Relaxed surfaces of CuNi3Si4 (Pm)

Miller indices refer to the conventional cell with roughly a = 5.2 Å, b = 3.4 Å, c = 5.6 Å, beta = 90.2°. A slab's termination, or an adsorbate's site, needn't be the most stable one. Unless it was free, the lattice is the bulk crystal's, which may come from another functional.

A (011) slab (4 Cu, 12 Ni and 16 Si atoms), relaxed in r2SCAN with the first 12 atoms held:
32
Lattice="5.1234 0 0 0.0336 6.5751 0 0 0 24.8472" pbc="T T F"
Ni 2.628 0.035 10.793
Cu 5.097 3.315 10.789
Ni 2.563 3.9 11.142
Ni 0.046 0.628 11.151
Si 3.429 1.913 11.927
Si 4.235 5.254 11.959
Si 1.68 0.217 12.888
Si 0.978 3.59 12.939
Cu 5.097 1.559 13.698
Ni 2.661 4.854 13.702
Ni 2.563 2.144 14.051
Ni 0.08 5.447 14.06
Si 0.901 0.232 7.23
Si 1.746 3.413 7.153
Cu 5.136 4.752 7.944
Ni 2.575 1.491 8.059
Ni 0.086 2.166 8.317
Ni 2.521 5.442 8.27
Si 3.447 3.465 8.937
Si 4.209 0.202 8.97
Si 1.658 1.963 10.026
Si 1.014 5.326 10.015
Si 3.467 0.172 14.804
Si 4.196 3.514 14.86
Si 1.724 5.23 15.866
Si 0.994 2.02 15.966
Ni 2.694 3.305 16.611
Cu 5.142 6.571 16.648
Ni 2.638 0.649 16.811
Ni 0.043 3.986 16.816
Si 4.273 2.034 17.666
Si 3.425 5.232 17.691

A (11-1) slab (5 Cu, 15 Ni and 20 Si atoms), relaxed in r2SCAN with the first 12 atoms held:
40
Lattice="6.1477 0 0 -1.85 6.3095 0 0 0 26.4987" pbc="T T F"
Si 3.792 5.034 11.146
Ni 1.491 4.778 11.85
Cu 2.342 0.976 12.123
Si 0.013 0.653 12.839
Ni 4.5 2.233 13.09
Si -0.254 4.061 13.201
Si 2.24 3.068 13.273
Ni 3.643 4.805 13.436
Si 3.764 0.004 13.672
Ni -0.387 6.058 14.376
Cu 0.464 2.255 14.649
Si 4.282 1.932 15.366
Cu 3.919 5.082 7.547
Si 1.68 4.589 7.724
Si 5.792 0.977 7.997
Si 3.415 1.526 8.194
Ni -0.007 6.185 8.219
Ni 1.24 2.434 8.414
Si -0.557 3.86 8.563
Ni 3.318 3.533 9.36
Cu 2.345 6.006 9.626
Si 0.03 5.675 10.357
Ni 0.223 0.949 10.539
Si 4.126 1.796 10.713
Si 1.596 2.792 10.656
Ni -0.629 3.522 10.924
Ni 2.628 3.515 15.616
Si 4.017 5.325 15.739
Si 0.39 4.345 15.791
Ni 1.771 6.088 15.98
Si 1.898 1.3 16.163
Ni 5.777 0.999 16.865
Cu 4.829 3.494 17.133
Si 2.543 3.125 18
Ni 0.767 4.596 18.051
Ni 2.021 0.841 18.302
Si -1.418 5.575 18.346
Si 2.361 6.146 18.399
Si 0.306 2.381 18.742
Ni 4.264 1.968 18.905

A (001) slab (6 Cu, 18 Ni and 24 Si atoms), relaxed in r2SCAN with the first 20 atoms held:
48
Lattice="5.1234 0 0 0 6.7957 0 0 0 30.0717" pbc="T T F"
Si 1.68 0 11.744
Si 1.68 3.398 11.744
Si 3.429 1.699 12.699
Si 3.429 5.097 12.699
Cu 5.097 0 13.311
Cu 5.097 3.398 13.311
Ni 2.563 0 13.995
Ni 2.563 3.398 13.995
Si 0.978 1.699 14.658
Si 0.978 5.097 14.658
Si 4.235 0 15.576
Si 4.235 3.398 15.576
Ni 2.661 1.699 16.134
Ni 2.661 5.097 16.134
Ni 0.08 1.699 16.826
Ni 0.08 5.097 16.826
Si 1.714 0 17.373
Si 1.714 3.398 17.373
Si 3.463 1.699 18.328
Si 3.463 5.097 18.328
Si 3.752 5.097 7.204
Si 3.123 1.7 7.369
Cu 4.985 0.219 7.745
Cu 4.988 3.18 7.749
Ni 2.513 3.588 8.455
Ni 2.513 6.606 8.454
Si 0.804 5.098 8.902
Si 1.085 1.697 8.957
Si 4.161 3.43 9.997
Si 4.162 6.765 9.995
Ni 2.651 1.699 10.519
Ni 2.567 5.097 10.544
Ni 0.058 1.7 11.184
Ni 0.047 5.099 11.204
Cu 0.005 0.045 19.01
Cu 5.122 3.324 19.018
Ni 2.537 3.465 19.533
Ni 2.586 6.72 19.616
Si 1.036 5.094 20.319
Si 1.334 1.695 20.364
Si 4.244 6.583 21.348
Si 3.692 3.133 21.459
Ni 2.558 5.169 22.013
Ni 2.588 1.105 22.205
Ni 0.096 1.717 22.275
Ni 0.055 4.615 22.332
Si 1.714 3.172 22.864
Si 0.98 6.535 23.069

A (111) slab (5 Cu, 15 Ni and 20 Si atoms), relaxed in r2SCAN with the first 12 atoms held:
40
Lattice="6.1477 0 0 1.906 6.2928 0 0 0 26.5433" pbc="T T F"
Si 5.408 5.709 11.137
Ni 3.157 5.964 11.874
Ni 2.136 3.442 12.136
Si 6.024 3.794 12.916
Cu 4.248 2.204 13.083
Si 5.67 0.381 13.226
Si 1.919 1.436 13.252
Ni 5.275 5.956 13.441
Si 3.53 4.443 13.67
Ni 7.427 4.698 14.407
Ni 6.406 2.176 14.669
Si 4.146 2.528 15.449
Ni 5.49 5.645 7.618
Si 5.425 3.489 7.948
Si 3.352 6.172 7.871
Cu 1.528 4.497 8.125
Si 3.142 2.84 8.172
Si 5.229 0.58 8.527
Ni 0.882 2.009 8.503
Ni 3.016 0.904 9.395
Ni 3.988 4.696 9.616
Si 1.78 5.043 10.375
Cu 6.11 3.484 10.499
Si 1.378 1.665 10.745
Si 3.78 2.684 10.679
Ni 5.245 0.926 10.902
Cu 2.371 0.934 15.632
Si 0.054 0.172 15.767
Si 5.714 5.423 15.801
Ni 3.409 4.702 15.992
Si 1.651 3.187 16.163
Ni 5.578 3.436 16.92
Ni 4.599 0.925 17.164
Si 2.388 1.378 18.072
Cu 2.456 6.137 18.124
Ni 1.804 3.639 18.322
Si 6.323 5.239 18.347
Si 4.032 4.503 18.449
Si 6.247 2.106 18.762
Ni 4.076 2.424 19.027
